Crystal record: K2ZnCl2Br2 (I4/mmm)

K2ZnCl2Br2 was derived from Rb2CdCl2Br2 (I4/mmm; itself a constructed crystal) by replacing Rb by K, then replacing Cd by Zn.

Method
r2SCAN: meta-GGA DFT (VASP), gave the structure
HSE06: hybrid DFT (VASP), at the r2SCAN geometry
PBEsol: plane-wave DFT (GPAW), relaxed for itself
LDA+U: plane-wave DFT (VASP; U = 7.5 eV on Zn d), relaxed for itself

Computing times, on virtual CPUs of a shared Intel Xeon server
Method | k-points | One run
r2SCAN (VASP) | 7×7×7 | not given
r2SCAN (GPAW) | 7×7×7 | 17 min on 8 CPUs
PBEsol (GPAW) | 7×7×7 | 5.9 min on 4 CPUs
LDA+U (VASP) | 7×7×7 | not given
SCAN (VASP) | 7×7×7 | not given
TASK (VASP) | 7×7×7 | not given
HSE06 (VASP) | 6×6×6 | not given
DD-RSH-CAM (VASP) | 4×4×4 | not given
One run is the wall time to compute the 7-atom cell from scratch, at fixed geometry with those k-points, plus any analysis of its bands, orbitals and charges, which differs between methods. HSE06 (VASP) takes its exact exchange from every second k-point along each axis. One run of DD-RSH-CAM (VASP) leaves out the run for its permittivity.

The formation energy's elemental references include the Br2 molecule.

Structure
The crystal is tetragonal (I4/mmm). Its primitive cell in POSCAR format:
K2ZnCl2Br2
1.0
0 4.945 0
4.945 0 0
2.4725 2.4725 -8.0892
Cl Br K Zn
2 2 2 1
Direct
0.5 0 0
0 0.5 0
0.1602 0.1602 0.6796
0.8398 0.8398 0.3204
0.365 0.365 0.27
0.635 0.635 0.73
0 0 0

Zn has 2 Br at 2.59 and 4 Cl at 2.47 Å.

Properties
Property | r2SCAN | HSE06 | PBEsol | LDA+U
Band gap (eV) | 3.31 | 4.07 | 2.76 | 3.03
Formation energy (eV/atom) | −1.765 | n/a | −1.572 | n/a
Volume per atom (Å³) | 28.26 | n/a | 27.58 | 25.09
Harmonic-mean electron mass (m_e) | 0.488 | n/a | 0.461 | 0.444
Harmonic-mean hole mass (m_e) | n/a | n/a | n/a | 1.43

In r2SCAN the gap is indirect; the valence edge is mainly Br p; the conduction edge is mainly Zn s. The hybrid DD-RSH-CAM in the program VASP disagrees on the band gap, giving 5.69 eV.

Stability
At 0 K, the machine-learned potential PET-OMat-S finds no imaginary vibration in a supercell of 56 atoms.